Relaxed structures from a DFT study of an O vacancy near the interface of amorphous Al2O3 on amorphous In3GaZn2O8

They can include metastable forms and reference structures, such as a clean host or a free molecule. Learned potentials proposed many of the starting structures, and made any amorphous part.

A periodic cell (Al52Ga10In30O157Zn20, charge +1, net moment 1 μB), relaxed in r2SCAN:
269
Lattice="11 0 0 0 11 0 0 0 26.1985" pbc="T T T"
O 0.297 10.039 0.18
O 7.579 9.52 0.263
In 8.158 3.567 0.355
O 5.404 7.154 0.384
In 2.509 3.716 0.656
Zn 3.615 0.328 0.788
O 9.191 5.177 0.964
Ga 5.657 5.296 0.989
Zn 7.427 0.392 1.081
O 5.969 3.258 1.107
In 3.396 7.453 1.121
O 1.263 7.722 1.132
In 9.417 9.047 1.079
O 3.791 5.226 1.397
In 0.072 5.983 1.432
O 9.032 2.17 1.635
Zn 10.938 2.348 1.638
O 3.241 9.663 1.73
O 3.26 2.036 1.901
Zn 1.303 9.752 1.954
O 0.939 3.927 2.239
O 5.927 0.167 2.354
O 9.435 7.447 2.389
O 8.834 10.543 2.506
O 0.812 0.761 2.576
In 5.325 2.129 2.747
O 6.479 5.729 2.653
Zn 8.408 5.718 2.684
O 3.912 7.253 3.156
Zn 4.112 5.187 3.407
Ga 2.309 1.525 3.463
Zn 8.834 2.739 3.494
Ga 10.259 0.046 3.589
O 0.554 6.479 3.596
O 0.194 9.406 3.607
In 4.224 9.435 3.587
O 7.141 1.985 3.935
O 9.397 4.514 3.971
Ga 10.177 7.697 4.111
O 3.557 0.376 4.246
O 4.712 3.528 4.154
O 6.121 8.936 4.162
In 7.2 10.721 4.158
In 0.612 4.399 4.308
Zn 2.287 7.096 4.31
O 10.02 1.551 4.571
In 6.386 6.904 4.554
O 2.626 5.261 4.79
O 1.753 2.566 4.877
O 8.514 7.149 4.992
O 2.907 8.707 5.211
Zn 1.143 9.478 5.361
O 8.884 10.206 5.468
In 6.281 2.908 5.606
O 6.819 5.019 5.644
O 10.827 8.084 5.887
Zn 4.294 0.515 6.038
O 6.336 0.502 5.994
In 8.925 5.013 6.041
In 3.105 3.909 6.205
O 5.126 6.949 6.25
O 0.07 4.84 6.291
In 9.119 1.086 6.446
Zn 1.166 1.579 6.516
O 4.49 2.39 6.594
O 8.104 2.987 6.736
In 8.865 8.437 6.816
O 1.181 10.65 6.839
Zn 0.358 6.56 7.077
In 3.851 8.261 7.123
Zn 5.839 5.5 7.298
O 10.6 1.946 7.521
O 9.334 6.448 7.641
O 4.281 10.314 7.613
O 2.093 2.845 7.731
O 1.753 7.761 7.871
O 7.154 8.777 7.961
In 6.403 10.782 8.017
O 4.146 4.727 8.058
Ga 0.902 9.476 8.2
O 8.331 0.58 8.368
In 3.979 2.557 8.686
In 7.755 2.791 8.837
O 10.142 9.18 8.786
O 5.922 1.715 8.935
O 6.8 4.851 8.906
In 0.348 3.041 9.071
Zn 8.62 5.615 9.237
O 4.357 8.023 9.224
O 9.42 3.869 9.707
Zn 2.252 7.525 9.819
O 1.781 9.675 9.824
In 3.908 10.123 9.841
In 6.537 8.123 9.858
O 3.221 1.107 9.995
In 4.79 5.249 10.027
In 9.252 0.076 10.152
Ga 10.131 8.062 10.328
O 6.034 10.157 10.271
O 10.804 1.395 10.418
O 1.787 3.748 10.391
O 8.483 7.198 10.425
Zn 1.446 0.457 10.634
O 0.507 6.922 10.623
O 4.605 3.29 10.71
O 7.933 1.692 10.889
Zn 5.947 1.787 10.949
O 3.183 6.336 11.059
O 6.001 6.495 11.19
Ga 2.968 2.757 11.533
O 9.874 9.518 11.529
In 9.258 2.95 11.827
In 1.408 5.329 11.82
O 3.704 9.515 11.986
Zn 7.863 6.396 12.169
O 2.103 1.272 12.303
In 4.466 7.477 12.318
Zn 5.604 10.334 12.441
O 10.797 4.058 12.464
O 5.318 1.19 12.667
O 7.987 4.544 12.717
O 2.885 4.098 12.815
O 6.226 8.57 12.75
O 10.041 1.41 13.318
Ga 9.965 8.938 13.288
O 8.721 7.567 13.532
Ga 0.849 1.456 13.575
In 2.532 9.551 13.697
O 0.677 8.481 13.839
O 0.907 5.735 13.979
O 3.413 7.572 14.052
Al 0.008 4.27 14.171
Ga 5.938 1.814 14.257
O 5.596 3.71 14.282
Al 7.324 4.125 14.27
Zn 3.805 4.353 14.377
O 7.709 2.397 14.551
O 1.066 2.947 14.65
In 7.184 8.634 14.568
O 1.455 0.098 14.69
O 6.488 10.639 14.663
O 9.44 9.909 14.824
Al 0.825 7.117 14.974
In 9.169 1.041 15.205
O 9.778 4.436 15.44
O 7.379 5.496 15.481
O 3.095 9.403 15.795
O 4.123 5.735 15.926
O 10.275 7.24 15.917
Al 3.69 7.624 15.861
O 5.707 7.63 15.92
O 5.271 1.514 16.053
Al 9.05 5.943 16.088
O 1.984 6.835 16.249
Al 6.239 0.055 16.339
Al 1.315 2.622 16.346
O 3.105 3.485 16.27
Al 9.819 8.952 16.299
Al 5.827 5.81 16.43
Al 1.857 10.567 16.351
O 10.508 2.026 16.583
O 8.138 8.44 16.63
Al 2.532 5.186 16.754
O 7.916 0.36 16.853
Al 4.579 2.819 17.035
O 0.319 9.734 16.977
O 1.998 1.222 17.135
Al 9.89 3.564 17.236
O 0.9 4.19 17.193
O 5.769 4.126 17.323
O 5.552 9.802 17.331
Al 6.584 8.254 17.461
O 9.008 5.157 17.736
O 8.191 2.871 17.84
O 3.93 7.73 17.88
O 6.677 6.386 17.985
Al 7.334 4.41 18.138
O 2.619 10.204 18.223
Al 4.163 9.394 18.309
Al 7.88 1.234 18.364
O 2.614 5.366 18.532
O 4.08 2.059 18.568
Al 0.865 9.631 18.707
Al 2.616 0.925 18.827
O 6.396 0.67 19.128
O 10.599 3.362 19.067
Al 1.077 4.554 19.059
Al 2.825 7.029 19.053
O 1.367 8.003 19.211
O 6.802 8.584 19.221
O 10.201 9.155 19.318
O 10.976 5.827 19.427
O 0.855 0.403 19.457
O 9.218 0.84 19.466
Al 10.674 1.759 19.696
Al 7.165 6.897 19.698
O 7.548 4.662 19.891
Al 9.36 5.154 19.885
Al 10.65 7.498 19.927
Al 5.032 1.538 20.046
O 8.876 6.899 20.041
O 4.499 9.547 20.042
Al 6.272 9.974 20.311
Al 9.371 10.288 20.326
O 3.269 0.888 20.533
O 3.503 6.79 20.672
O 1.827 4.227 20.797
O 5.981 6.335 20.883
O 5.89 2.838 20.976
O 7.876 10.177 21.095
O 0.391 1.917 21.302
Al 6.192 4.593 21.288
O 5.562 0.384 21.406
O 1.96 9.787 21.427
Al 0.961 0.221 21.539
O 9.819 4.643 21.538
Al 3.736 10.343 21.53
Al 2.9 5.437 21.602
O 0.07 7.462 21.638
O 10.374 10.473 21.727
Al 4.906 7.46 21.789
O 6.095 8.784 21.973
Al 1.319 3.118 22.102
O 4.313 4.562 22.218
Al 6.497 1.678 22.317
Al 1.64 8.17 22.369
Al 0.032 5.787 22.501
O 3.533 8.454 22.605
O 8.157 2.309 22.661
O 1.831 6.287 22.719
Al 7.463 9.59 22.7
O 7.16 4.863 22.813
O 2.687 2.435 23.023
Al 8.809 4.139 22.95
O 0.555 4.082 23.311
O 3.942 10.938 23.302
O 1.02 0.41 23.405
Al 10.389 10.005 23.427
Al 4.098 3.38 23.507
O 8.922 8.917 23.451
O 6.996 0.118 23.569
O 5.064 6.728 23.555
O 5.542 2.379 23.672
O 9.684 5.895 23.683
O 0.694 8.815 23.837
Al 2.63 0.88 23.92
Al 6.478 5.845 24.145
Al 4.09 8.068 24.241
Al 8.519 1.545 24.254
Al 9.16 7.388 24.395
Al 5.379 10.906 24.383
O 9.808 0.346 24.54
O 9.301 3.378 24.578
O 7.456 7.18 24.815
O 5.353 9.191 24.834
Al 0.027 3.83 24.973
O 3.941 3.432 25.274
O 2.748 8.007 25.326
Al 0.484 0.59 25.384
O 6.427 4.693 25.474
O 2.283 0.603 25.58
O 7.408 1.812 25.624
Al 5.609 2.586 25.588
Al 0.95 8.385 25.608
O 10.209 7.733 25.747
O 5.049 0.861 25.801
O 0.387 2.314 25.865
O 0.974 4.949 25.944
Al 6.51 8.305 25.859

A periodic cell (Al52Ga10In30O157Zn20, charge +2), relaxed in r2SCAN:
269
Lattice="11 0 0 0 11 0 0 0 26.1985" pbc="T T T"
O 0.293 10.02 0.214
O 7.516 9.446 0.28
In 8.194 3.514 0.415
O 5.39 7.09 0.388
In 2.51 3.712 0.66
Zn 6.951 0.236 0.839
Zn 3.588 0.317 0.804
O 9.147 5.199 0.968
Ga 5.665 5.255 1.013
O 5.985 3.223 1.14
In 3.391 7.42 1.13
O 1.259 7.695 1.149
In 9.376 9.07 1.107
O 3.801 5.191 1.422
In 0.045 5.98 1.441
Zn 0.015 2.374 1.645
O 9.146 2.225 1.702
O 3.24 9.637 1.738
O 3.269 2.022 1.917
Zn 1.307 9.699 1.97
O 0.979 3.962 2.261
O 5.824 0.115 2.418
O 9.434 7.452 2.414
O 0.84 0.76 2.573
O 8.829 10.509 2.568
O 6.476 5.707 2.684
Zn 8.41 5.712 2.713
In 5.322 2.121 2.783
O 3.917 7.241 3.164
Zn 4.111 5.175 3.428
Ga 10.293 0.061 3.541
Ga 2.32 1.516 3.483
Zn 8.852 2.716 3.537
O 0.556 6.486 3.622
O 0.217 9.411 3.635
In 4.248 9.437 3.583
O 7.143 1.955 3.935
O 9.409 4.504 3.998
Ga 10.179 7.705 4.132
O 4.708 3.515 4.19
O 6.133 8.915 4.182
In 7.238 10.694 4.154
O 3.53 0.35 4.282
In 0.624 4.412 4.326
Zn 2.294 7.097 4.315
O 10.027 1.5 4.607
In 6.395 6.888 4.578
O 2.638 5.264 4.824
O 1.751 2.564 4.886
O 8.519 7.125 5.016
O 2.93 8.695 5.228
Zn 1.162 9.47 5.38
In 6.297 2.866 5.627
O 8.841 10.16 5.559
O 6.827 4.988 5.662
O 10.83 8.08 5.909
O 6.333 0.48 5.993
Zn 4.296 0.488 6.055
In 8.933 4.994 6.059
In 3.119 3.882 6.207
O 0.079 4.828 6.312
O 5.145 6.929 6.277
In 9.136 1.039 6.476
Zn 1.163 1.571 6.523
O 4.497 2.366 6.609
O 8.116 2.951 6.748
In 8.863 8.409 6.851
O 1.19 10.641 6.861
Zn 0.368 6.552 7.08
In 3.867 8.245 7.137
Zn 5.846 5.466 7.312
O 10.604 1.937 7.537
O 4.29 10.291 7.627
O 2.102 2.827 7.738
O 9.341 6.426 7.661
O 1.768 7.748 7.879
O 7.157 8.744 8.006
In 6.413 10.752 8.017
O 4.154 4.705 8.073
Ga 0.917 9.461 8.216
O 8.338 0.548 8.393
In 3.983 2.531 8.697
O 10.158 9.162 8.801
O 5.932 1.693 8.93
In 7.765 2.763 8.851
O 6.811 4.814 8.914
In 0.359 3.017 9.09
O 4.363 8.015 9.246
Zn 8.62 5.59 9.253
O 9.425 3.843 9.718
Zn 2.263 7.507 9.827
O 1.797 9.649 9.841
In 6.541 8.127 9.912
In 3.928 10.101 9.873
O 3.235 1.076 10.001
In 4.795 5.207 10.043
In 9.266 0.058 10.168
Ga 10.137 8.04 10.337
O 6.048 10.167 10.273
O 10.824 1.362 10.422
O 1.8 3.728 10.398
O 8.487 7.182 10.43
Zn 1.467 0.435 10.647
O 0.512 6.901 10.624
O 4.615 3.249 10.718
Zn 5.946 1.688 10.936
O 7.942 1.662 10.898
O 3.188 6.31 11.061
O 6.003 6.462 11.18
O 9.862 9.499 11.533
Ga 2.98 2.742 11.552
In 9.252 2.929 11.842
In 1.409 5.308 11.828
O 3.723 9.501 12.018
Zn 7.872 6.376 12.168
O 2.108 1.26 12.312
In 4.47 7.448 12.322
O 10.805 4.023 12.462
Zn 5.596 10.307 12.594
O 5.309 1.182 12.681
O 8.001 4.531 12.717
O 6.251 8.519 12.715
O 2.897 4.091 12.823
O 10.037 1.384 13.318
Ga 9.961 8.929 13.298
O 8.736 7.54 13.527
Ga 0.847 1.435 13.581
In 2.525 9.519 13.712
O 0.672 8.455 13.833
O 0.893 5.715 13.972
O 3.422 7.539 14.057
Ga 5.899 1.886 14.241
Al 0.001 4.247 14.172
O 5.603 3.759 14.273
Al 7.348 4.13 14.279
Zn 3.795 4.377 14.393
O 7.692 2.385 14.535
In 7.18 8.548 14.572
O 6.437 10.527 14.633
O 1.45 0.073 14.693
O 1.063 2.927 14.652
O 9.435 9.89 14.83
Al 0.812 7.093 14.975
In 9.156 1.025 15.202
O 9.759 4.41 15.432
O 7.381 5.498 15.485
O 3.082 9.373 15.798
O 4.115 5.711 15.945
O 10.268 7.218 15.921
Al 3.68 7.595 15.874
O 5.699 7.6 15.928
O 5.253 1.494 16.011
Al 9.052 5.918 16.105
O 1.974 6.806 16.245
Al 6.203 0.013 16.289
Al 1.309 2.599 16.349
O 3.098 3.461 16.274
Al 9.81 8.93 16.306
Al 5.823 5.781 16.442
Al 1.846 10.543 16.36
O 10.498 1.998 16.575
O 8.132 8.411 16.636
O 7.872 0.342 16.818
Al 2.518 5.16 16.767
Al 4.571 2.787 17.033
O 0.31 9.708 16.983
O 1.986 1.199 17.143
Al 9.882 3.529 17.247
O 0.887 4.165 17.195
O 5.772 4.089 17.315
O 5.538 9.782 17.329
Al 6.575 8.234 17.466
O 9 5.12 17.741
O 8.185 2.831 17.841
O 3.918 7.704 17.886
O 6.668 6.356 17.996
Al 7.33 4.369 18.147
O 2.609 10.176 18.224
Al 4.155 9.368 18.315
Al 7.862 1.189 18.351
O 2.599 5.339 18.54
O 4.087 2.017 18.563
Al 0.856 9.598 18.715
Al 2.61 0.896 18.833
O 6.393 0.63 19.147
O 10.596 3.323 19.07
Al 1.065 4.524 19.068
Al 2.821 7 19.067
O 1.361 7.972 19.226
O 6.791 8.56 19.225
O 10.191 9.118 19.324
O 9.207 0.791 19.449
O 10.962 5.793 19.439
O 0.846 0.367 19.469
Al 10.658 1.719 19.697
Al 7.152 6.875 19.705
O 7.545 4.614 19.9
Al 9.346 5.124 19.905
Al 10.641 7.465 19.938
O 4.489 9.518 20.048
Al 5.028 1.504 20.055
O 8.862 6.867 20.053
Al 6.262 9.948 20.317
Al 9.357 10.25 20.329
O 3.266 0.862 20.534
O 3.504 6.749 20.681
O 1.82 4.195 20.802
O 5.98 6.296 20.895
O 5.885 2.798 20.997
O 7.864 10.146 21.106
O 0.368 1.882 21.31
Al 6.198 4.554 21.292
O 5.548 0.347 21.423
O 1.949 9.764 21.445
Al 0.934 0.187 21.545
Al 3.725 10.316 21.531
O 9.81 4.615 21.557
Al 2.895 5.4 21.616
O 0.057 7.434 21.651
O 10.353 10.434 21.74
Al 4.9 7.422 21.798
O 6.085 8.745 21.983
Al 1.302 3.085 22.099
O 4.302 4.52 22.241
Al 6.495 1.635 22.332
Al 1.626 8.142 22.381
Al 0.026 5.76 22.514
O 3.521 8.421 22.608
O 8.151 2.274 22.688
O 1.823 6.26 22.727
Al 7.454 9.551 22.707
O 7.155 4.817 22.824
O 2.668 2.394 23.023
Al 8.808 4.106 22.97
O 0.556 4.053 23.316
O 3.922 10.907 23.315
O 0.99 0.374 23.42
Al 10.374 9.975 23.444
Al 4.082 3.326 23.514
O 8.906 8.883 23.477
O 6.981 0.073 23.587
O 5.05 6.69 23.57
O 5.522 2.313 23.696
O 9.692 5.861 23.712
Al 2.6 0.843 23.912
O 0.678 8.782 23.857
Al 6.454 5.784 24.151
Al 4.063 8.028 24.243
Al 8.536 1.53 24.281
Al 9.151 7.351 24.419
Al 5.358 10.869 24.373
O 9.801 0.312 24.573
O 9.307 3.342 24.602
O 7.444 7.111 24.82
O 5.326 9.151 24.844
Al 0.034 3.808 24.976
O 3.928 3.361 25.289
O 2.732 7.971 25.342
Al 0.482 0.561 25.406
O 6.388 4.613 25.472
O 2.295 0.559 25.579
O 7.415 1.792 25.647
Al 5.632 2.602 25.592
Al 0.931 8.362 25.628
O 10.179 7.733 25.784
Al 6.48 8.225 25.835
O 5.137 0.79 25.868
O 0.428 2.296 25.865
O 0.959 4.935 25.959

A periodic cell (Al52Ga10In30O157Zn20, charge +2), relaxed in HSE06:
269
Lattice="11 0 0 0 11 0 0 0 26.1985" pbc="T T T"
O 0.308 10.098 0.237
O 7.533 9.5 0.277
In 8.234 3.564 0.397
O 5.418 7.174 0.375
In 2.549 3.772 0.643
Zn 3.573 0.368 0.745
Zn 6.908 0.265 0.801
O 9.181 5.234 0.992
Ga 5.697 5.337 1
O 6.023 3.284 1.12
In 3.417 7.484 1.107
O 1.286 7.742 1.13
In 9.383 9.127 1.097
O 3.837 5.245 1.404
In 0.067 6.038 1.405
Zn 0.044 2.445 1.627
O 9.176 2.29 1.702
O 3.253 9.698 1.734
O 3.285 2.059 1.902
Zn 1.321 9.741 1.972
O 1.02 4.021 2.257
O 5.839 0.167 2.424
O 9.456 7.511 2.399
O 0.852 0.827 2.575
O 8.844 10.53 2.591
In 5.365 2.169 2.735
O 6.486 5.776 2.686
Zn 8.428 5.767 2.715
O 3.9 7.286 3.142
Zn 4.099 5.179 3.411
Ga 10.317 0.118 3.506
Ga 2.343 1.565 3.475
Zn 8.86 2.723 3.541
O 0.555 6.523 3.61
O 0.232 9.465 3.642
In 4.228 9.466 3.582
O 7.146 1.978 3.95
O 9.406 4.522 3.999
Ga 10.184 7.749 4.114
In 7.229 10.722 4.148
O 4.717 3.511 4.151
O 6.104 8.957 4.184
O 3.47 0.342 4.302
In 0.623 4.459 4.301
Zn 2.301 7.107 4.297
O 10.013 1.492 4.633
In 6.391 6.931 4.58
O 2.653 5.275 4.837
O 1.741 2.598 4.883
O 8.506 7.155 4.989
O 2.917 8.699 5.241
Zn 1.161 9.5 5.389
In 6.262 2.891 5.607
O 8.757 10.184 5.617
O 6.812 5.006 5.661
O 10.8 8.116 5.898
O 6.294 0.515 5.991
In 8.916 4.995 6.032
Zn 4.276 0.523 6.05
In 3.05 3.894 6.243
O 0.066 4.859 6.276
O 5.159 6.965 6.288
In 9.09 1.057 6.487
Zn 1.105 1.594 6.504
O 4.466 2.409 6.615
O 8.058 2.955 6.763
In 8.832 8.413 6.828
O 1.155 10.658 6.883
Zn 0.328 6.577 7.053
In 3.839 8.248 7.126
Zn 5.806 5.456 7.301
O 10.549 2 7.506
O 9.29 6.417 7.629
O 4.281 10.295 7.633
O 2.067 2.815 7.766
O 1.735 7.746 7.884
O 7.137 8.785 7.989
In 6.391 10.774 7.989
O 4.112 4.707 8.086
Ga 0.881 9.455 8.213
O 8.3 0.568 8.428
In 3.943 2.511 8.706
O 10.129 9.132 8.783
In 7.718 2.758 8.855
O 6.758 4.799 8.925
O 5.888 1.684 8.962
In 0.307 2.974 9.107
Zn 8.576 5.568 9.22
O 4.32 8.002 9.216
O 9.375 3.821 9.743
Zn 2.193 7.477 9.842
In 6.478 8.101 9.823
O 1.763 9.63 9.837
In 3.878 10.086 9.837
O 3.2 1.062 10.033
In 4.734 5.202 10.042
In 9.207 0.057 10.204
Ga 10.084 8.018 10.304
O 5.988 10.108 10.311
O 10.79 1.308 10.383
O 1.69 3.718 10.44
O 8.427 7.175 10.378
Zn 1.43 0.394 10.691
O 4.522 3.257 10.733
O 0.446 6.873 10.668
O 7.899 1.664 10.941
Zn 5.889 1.746 10.964
O 3.131 6.279 11.077
O 5.941 6.498 11.142
O 9.816 9.459 11.52
Ga 2.877 2.726 11.568
In 9.195 2.959 11.862
In 1.339 5.274 11.886
O 3.667 9.447 11.986
Zn 7.806 6.386 12.115
O 1.986 1.272 12.346
In 4.433 7.432 12.311
Zn 5.569 10.272 12.433
O 10.757 3.964 12.588
O 5.266 1.131 12.69
O 7.927 4.546 12.674
O 6.159 8.517 12.832
O 2.793 4.029 12.878
O 9.961 1.317 13.315
Ga 9.983 8.787 13.252
O 8.687 7.49 13.483
Ga 0.77 1.329 13.683
In 2.506 9.408 13.693
O 0.689 8.291 13.753
O 0.941 5.575 14.095
O 3.413 7.437 14.056
Ga 5.764 1.965 14.207
O 5.513 3.824 14.237
Al 7.262 4.16 14.228
Al 0.012 4.13 14.296
O 7.583 2.414 14.402
Zn 3.709 4.48 14.41
In 7.195 8.508 14.594
O 6.732 10.605 14.672
O 1.43 10.921 14.655
In 8.687 0.706 14.817
O 9.517 9.768 14.773
O 0.894 2.732 14.878
Al 0.84 7.019 14.995
O 7.397 5.487 15.456
O 9.794 4.311 15.566
O 3.177 9.353 15.726
O 10.269 7.169 15.879
Al 3.712 7.59 15.883
O 5.739 7.596 15.928
O 5.256 1.507 15.98
O 4.133 5.731 15.984
Al 9.067 5.866 16.102
Al 6.254 0.065 16.326
O 3.101 3.511 16.324
O 2.001 6.843 16.277
Al 9.872 8.888 16.298
Al 1.938 10.493 16.326
Al 5.847 5.787 16.457
Al 1.388 2.616 16.559
O 8.169 8.451 16.625
O 7.928 0.441 16.793
Al 2.545 5.214 16.853
O 0.391 9.645 16.942
O 2.205 1.143 17.032
Al 4.593 2.814 17.033
O 5.814 4.103 17.302
O 0.953 4.264 17.294
O 5.596 9.788 17.294
O 10.822 2.049 17.395
Al 9.936 3.628 17.402
Al 6.627 8.232 17.473
O 8.227 2.911 17.845
O 9.002 5.216 17.758
O 3.976 7.713 17.898
O 6.691 6.372 17.994
Al 7.36 4.431 18.17
O 2.699 10.14 18.169
Al 7.925 1.267 18.335
Al 4.245 9.365 18.327
O 4.133 2.056 18.556
O 2.659 5.413 18.609
Al 0.91 9.604 18.68
Al 2.705 0.855 18.779
O 6.436 0.688 19.082
Al 2.875 7.068 19.123
Al 1.087 4.663 19.153
O 6.81 8.563 19.221
Al 10.767 1.813 19.265
O 10.471 3.609 19.255
O 1.431 8.046 19.297
O 10.227 9.175 19.294
O 0.935 0.345 19.36
O 9.273 0.871 19.396
O 0.009 5.95 19.454
Al 7.204 6.875 19.724
O 7.567 4.702 19.916
Al 9.438 5.145 19.929
Al 5.088 1.538 20.035
Al 10.642 7.561 19.997
O 8.897 6.91 20.092
O 4.548 9.531 20.059
Al 6.316 9.963 20.329
Al 9.416 10.36 20.272
O 3.352 0.85 20.479
O 3.551 6.818 20.735
O 1.842 4.337 20.846
O 6.013 6.355 20.919
O 0.517 1.974 21.017
O 5.909 2.863 20.99
O 7.931 10.186 21.058
Al 6.228 4.617 21.309
Al 0.961 0.287 21.385
O 5.644 0.405 21.394
O 1.972 9.844 21.45
Al 3.743 10.338 21.518
O 9.839 4.737 21.621
Al 2.932 5.488 21.686
O 0.081 7.523 21.702
O 10.397 10.527 21.679
Al 4.951 7.502 21.804
Al 1.298 3.125 22.03
O 6.151 8.818 21.986
Al 6.542 1.709 22.308
O 4.343 4.59 22.279
Al 1.652 8.234 22.389
Al 0.065 5.834 22.547
O 3.565 8.522 22.598
O 8.18 2.36 22.695
Al 7.532 9.633 22.677
O 7.184 4.883 22.845
O 1.854 6.36 22.78
O 2.693 2.457 22.965
Al 8.841 4.184 22.994
O 0.97 0.512 23.31
O 0.592 4.077 23.299
O 3.955 10.993 23.268
Al 10.453 10.101 23.382
Al 4.104 3.354 23.498
O 8.98 8.982 23.455
O 7.046 0.146 23.573
O 5.078 6.787 23.577
O 5.544 2.334 23.688
Al 2.587 0.892 23.819
O 9.759 5.935 23.775
O 0.736 8.916 23.868
Al 6.479 5.868 24.148
Al 4.09 8.13 24.234
Al 8.549 1.579 24.265
Al 5.391 10.974 24.32
Al 9.197 7.452 24.399
O 9.841 0.39 24.559
O 9.342 3.403 24.616
O 7.48 7.206 24.788
O 5.351 9.255 24.826
Al 0.076 3.853 24.956
O 3.958 3.398 25.277
O 2.766 8.063 25.342
Al 0.498 0.624 25.397
O 2.304 0.572 25.489
O 6.416 4.707 25.481
O 7.437 1.861 25.633
Al 5.661 2.658 25.58
Al 0.956 8.459 25.624
O 10.206 7.827 25.779
Al 6.497 8.303 25.796
O 5.166 0.842 25.858
O 0.477 2.35 25.865
O 0.993 4.968 25.958
